Relaxed structures from a DFT study of CH3N(CH)CH adsorbed on Al/Rh-terminated RhAl(110)

They can include metastable forms and reference structures, such as a clean host or a free molecule. Learned potentials proposed many of the starting structures, and made any amorphous part.

A slab (Al32C3H5NRh32), relaxed in rev-vdW-DF2 with the first 32 atoms held:
73
Lattice="10.3569 0 0 -3.4523 9.7646 0 0 0 25" pbc="T T F"
Rh 0.863 1.221 6
Al 3.452 1.221 6
Rh 6.042 1.221 6
Al 8.631 1.221 6
Al 0 3.662 6
Rh 2.589 3.662 6
Al 5.178 3.662 6
Rh 7.768 3.662 6
Rh -0.863 6.103 6
Al 1.726 6.103 6
Rh 4.315 6.103 6
Al 6.905 6.103 6
Al -1.726 8.544 6
Rh 0.863 8.544 6
Al 3.452 8.544 6
Rh 6.042 8.544 6
Al 0 0 8.114
Rh 2.589 0 8.114
Al 5.178 0 8.114
Rh 7.768 0 8.114
Rh -0.863 2.441 8.114
Al 1.726 2.441 8.114
Rh 4.315 2.441 8.114
Al 6.905 2.441 8.114
Al -1.726 4.882 8.114
Rh 0.863 4.882 8.114
Al 3.452 4.882 8.114
Rh 6.042 4.882 8.114
Rh -2.589 7.324 8.114
Al 0 7.324 8.114
Rh 2.589 7.324 8.114
Al 5.179 7.324 8.114
Rh 0.868 1.221 10.182
Rh 6.036 1.22 10.182
Al 8.631 1.221 10.242
Al -0.003 3.664 10.245
Rh 2.59 3.657 10.182
Rh 7.73 3.681 10.2
Rh -0.893 6.131 10.199
Al 1.726 6.103 10.242
Rh 4.345 6.074 10.2
Rh 0.861 8.549 10.182
Al 3.455 8.542 10.245
Rh 6.078 8.526 10.2
Al 3.452 1.221 10.253
Al 5.165 3.642 10.258
Al 6.904 6.103 10.267
Al -1.713 8.563 10.258
Rh 7.77 0.009 12.244
Rh 9.491 2.433 12.244
Rh 0.87 4.888 12.244
Rh 2.582 7.318 12.244
Rh 2.592 0.004 12.265
Rh 4.313 2.437 12.265
Al -0.002 0.014 12.425
Al 1.719 2.446 12.444
Al 6.907 2.426 12.424
Al -1.673 4.845 12.387
Al 3.437 4.879 12.424
Rh 6.062 4.912 12.405
Al 0.014 7.327 12.424
Rh 7.747 7.294 12.405
Al 5.126 7.362 12.388
Al 1.733 9.76 12.443
C 6.216 5.118 14.348
C 7.608 7.078 14.35
N 6.913 6.099 15.007
H 5.741 4.436 15.065
H -2.258 7.752 15.063
C 6.939 6.052 16.486
H 7.602 5.242 16.819
H 5.925 5.875 16.863
H 7.307 7.008 16.873

A slab (Al32C3H5NRh32), relaxed in rev-vdW-DF2 with the first 32 atoms held:
73
Lattice="10.3569 0 0 -3.4523 9.7646 0 0 0 25" pbc="T T F"
Rh 0.863 1.221 6
Al 3.452 1.221 6
Rh 6.042 1.221 6
Al 8.631 1.221 6
Al 0 3.662 6
Rh 2.589 3.662 6
Al 5.178 3.662 6
Rh 7.768 3.662 6
Rh -0.863 6.103 6
Al 1.726 6.103 6
Rh 4.315 6.103 6
Al 6.905 6.103 6
Al -1.726 8.544 6
Rh 0.863 8.544 6
Al 3.452 8.544 6
Rh 6.042 8.544 6
Al 0 0 8.114
Rh 2.589 0 8.114
Al 5.178 0 8.114
Rh 7.768 0 8.114
Rh -0.863 2.441 8.114
Al 1.726 2.441 8.114
Rh 4.315 2.441 8.114
Al 6.905 2.441 8.114
Al -1.726 4.882 8.114
Rh 0.863 4.882 8.114
Al 3.452 4.882 8.114
Rh 6.042 4.882 8.114
Rh -2.589 7.324 8.114
Al 0 7.324 8.114
Rh 2.589 7.324 8.114
Al 5.179 7.324 8.114
Rh 0.861 1.225 10.187
Al 3.452 1.227 10.24
Rh 6.041 1.222 10.181
Al 8.632 1.212 10.24
Rh 2.571 3.673 10.194
Al 5.174 3.656 10.242
Rh 7.765 3.657 10.174
Rh -0.864 6.114 10.206
Rh 4.319 6.097 10.186
Al 6.904 6.104 10.248
Rh 0.86 8.535 10.207
Rh 6.072 8.53 10.202
Al 3.462 8.551 10.242
Al 0.004 3.659 10.251
Al 1.714 6.097 10.264
Al -1.722 8.55 10.273
Rh 9.474 2.425 12.248
Rh 6.034 4.873 12.249
Rh 2.642 7.319 12.232
Rh 7.769 0.013 12.25
Rh 2.588 0.051 12.255
Rh 4.318 2.443 12.25
Al 8.632 4.831 12.318
Rh 0.884 4.87 12.318
Al 5.197 0.021 12.418
Al 1.716 2.47 12.448
Al 3.47 4.858 12.421
Al 5.163 7.349 12.427
Rh 7.708 7.304 12.361
Al 6.892 2.432 12.455
Al -0.003 7.442 12.459
Al 6.903 9.76 12.463
C 0.176 6.125 13.967
C -2.239 6.373 14.128
N -1.062 5.974 14.652
H 0.997 6.043 14.687
H 7.288 6.158 14.808
H -0.695 4.253 15.804
C -1.017 5.295 15.956
H 8.349 5.316 16.422
H -0.29 5.805 16.603

A slab (Al32C3H5NRh32), relaxed in rev-vdW-DF2 with the first 32 atoms held:
73
Lattice="10.3569 0 0 -3.4523 9.7646 0 0 0 25" pbc="T T F"
Rh 0.863 1.221 6
Al 3.452 1.221 6
Rh 6.042 1.221 6
Al 8.631 1.221 6
Al 0 3.662 6
Rh 2.589 3.662 6
Al 5.178 3.662 6
Rh 7.768 3.662 6
Rh -0.863 6.103 6
Al 1.726 6.103 6
Rh 4.315 6.103 6
Al 6.905 6.103 6
Al -1.726 8.544 6
Rh 0.863 8.544 6
Al 3.452 8.544 6
Rh 6.042 8.544 6
Al 0 0 8.114
Rh 2.589 0 8.114
Al 5.178 0 8.114
Rh 7.768 0 8.114
Rh -0.863 2.441 8.114
Al 1.726 2.441 8.114
Rh 4.315 2.441 8.114
Al 6.905 2.441 8.114
Al -1.726 4.882 8.114
Rh 0.863 4.882 8.114
Al 3.452 4.882 8.114
Rh 6.042 4.882 8.114
Rh -2.589 7.324 8.114
Al 0 7.324 8.114
Rh 2.589 7.324 8.114
Al 5.179 7.324 8.114
Rh 0.886 1.208 10.187
Al 3.465 1.243 10.238
Rh 6.037 1.221 10.186
Al 8.631 1.217 10.242
Al 0 3.657 10.23
Rh 2.602 3.662 10.181
Al 5.184 3.669 10.25
Rh 7.756 3.662 10.173
Rh -0.87 6.115 10.213
Al 1.723 6.106 10.249
Rh 4.321 6.103 10.191
Al 3.448 8.545 10.243
Rh 6.051 8.529 10.195
Rh 0.825 8.557 10.219
Al 6.902 6.107 10.259
Al -1.731 8.539 10.275
Rh 9.483 2.445 12.238
Rh 0.878 4.837 12.234
Rh 2.604 7.328 12.245
Rh 7.749 0.007 12.254
Rh 4.325 2.457 12.253
Rh 6.053 4.893 12.265
Al 8.627 4.856 12.35
Rh -2.595 7.4 12.346
Al 10.299 0.036 12.426
Rh 2.543 0.062 12.36
Al 6.904 2.441 12.438
Al 1.707 2.451 12.416
Al 3.459 4.89 12.423
Al 1.715 9.752 12.407
Al 0.057 7.248 12.51
Al 5.194 7.34 12.455
C -1.303 7.246 14.064
C -0.898 9.592 14.338
H -1.433 6.368 14.709
N -1.153 8.403 14.878
H 2.719 0.609 15.089
C -1.196 8.204 16.332
H -0.422 7.478 16.623
H -2.182 7.811 16.616
H -1.016 9.157 16.841

A slab (Al32C3H5NRh32), relaxed in rev-vdW-DF2 with the first 32 atoms held:
73
Lattice="10.3569 0 0 -3.4523 9.7646 0 0 0 25" pbc="T T F"
Rh 0.863 1.221 6
Al 3.452 1.221 6
Rh 6.042 1.221 6
Al 8.631 1.221 6
Al 0 3.662 6
Rh 2.589 3.662 6
Al 5.178 3.662 6
Rh 7.768 3.662 6
Rh -0.863 6.103 6
Al 1.726 6.103 6
Rh 4.315 6.103 6
Al 6.905 6.103 6
Al -1.726 8.544 6
Rh 0.863 8.544 6
Al 3.452 8.544 6
Rh 6.042 8.544 6
Al 0 0 8.114
Rh 2.589 0 8.114
Al 5.178 0 8.114
Rh 7.768 0 8.114
Rh -0.863 2.441 8.114
Al 1.726 2.441 8.114
Rh 4.315 2.441 8.114
Al 6.905 2.441 8.114
Al -1.726 4.882 8.114
Rh 0.863 4.882 8.114
Al 3.452 4.882 8.114
Rh 6.042 4.882 8.114
Rh -2.589 7.324 8.114
Al 0 7.324 8.114
Rh 2.589 7.324 8.114
Al 5.179 7.324 8.114
Rh 0.856 1.238 10.211
Rh 6.034 1.209 10.163
Al 8.649 1.205 10.243
Rh 2.587 3.655 10.205
Al 5.158 3.673 10.243
Rh 7.773 3.67 10.169
Rh -0.863 6.102 10.184
Rh 4.335 6.102 10.211
Rh 0.865 8.546 10.185
Rh 6.036 8.54 10.205
Al 3.454 1.229 10.268
Al -0.005 3.659 10.264
Al 1.722 6.109 10.252
Al 6.904 6.098 10.264
Al -1.719 8.543 10.252
Al 3.459 8.549 10.268
Al 6.883 2.41 12.154
Rh 2.614 0.012 12.265
Rh 7.819 0.038 12.325
Rh 9.446 2.382 12.346
Rh 4.335 2.502 12.326
Rh 6.002 4.818 12.346
Rh 0.835 4.874 12.264
Rh 7.77 7.294 12.264
Rh 2.592 7.351 12.265
Al 5.191 0.018 12.445
Al 3.393 4.924 12.392
Al 8.617 4.864 12.427
Al 0.004 7.329 12.414
Al -3.393 9.723 12.392
Al 1.716 2.44 12.486
Al 5.181 7.314 12.486
C 7.989 1.841 13.91
C 5.976 3.263 13.91
H 8.576 1.28 14.637
N 6.958 2.516 14.574
H 5.253 3.629 14.638
H 6.057 1.252 16.013
C 6.697 2.149 15.974
H 7.648 1.94 16.478
H 6.19 2.981 16.478
